Relaxed crystal structures

InGeTe3 (P-31m), relaxed in rev-vdW-DF2:
{"group": "P-31m", "cell": {"a": 7.191, "c": 7.135}, "sites": [["In", "2c", "1/3", "2/3", 0], ["Ge", "2e", 0, 0, 0.1707], ["Te", "6k", 0.3485, 0, 0.271]]}

InGeTe3 (R-3), relaxed in rev-vdW-DF2:
{"group": "R-3", "cell": {"a": 7.189, "c": 21.362}, "sites": [["In", "6c", 0, 0, 0.3334], ["Ge", "6c", 0, 0, 0.0571], ["Te", "18f", -0.0009, 0.3489, 0.0904]]}

LiAgCl4 (C2/c), relaxed in rev-vdW-DF2:
{"group": "C2/c", "cell": {"a": 12.527, "b": 3.823, "c": 12.549, "beta": 117.37}, "sites": [["Li", "4e", 0, 0.4486, 0.25], ["Ag", "4a", 0, 0, 0], ["Cl", "8f", 0.1154, 0.0369, 0.8976], ["Cl", "8f", 0.1369, 0.3613, 0.1534]]}

InSe3 (P1), relaxed in rev-vdW-DF2:
{"group": "P1", "cell": {"a": 4.08, "b": 6.948, "c": 8.978, "alpha": 69.4, "beta": 79.11, "gamma": 77.15}, "sites": [["In", "1a", 0, 0, 0], ["In", "1a", 0.4469, 0.7056, 0.3915], ["Se", "1a", 0.0404, 0.6294, 0.2195], ["Se", "1a", 0.0279, 0.0248, 0.7011], ["Se", "1a", 0.2889, 0.4598, 0.6825], ["Se", "1a", 0.3306, 0.1023, 0.3529], ["Se", "1a", 0.3907, 0.2212, 0.0614], ["Se", "1a", 0.7994, 0.7195, 0.7234]]}

GeS (Pnma), relaxed in r2SCAN+D3:
{"group": "Pnma", "cell": {"a": 10.693, "b": 3.598, "c": 4.487}, "sites": [["Ge", "4c", 0.1263, 0.25, 0.1338], ["S", "4c", 0.3464, 0.25, -0.0105]]}
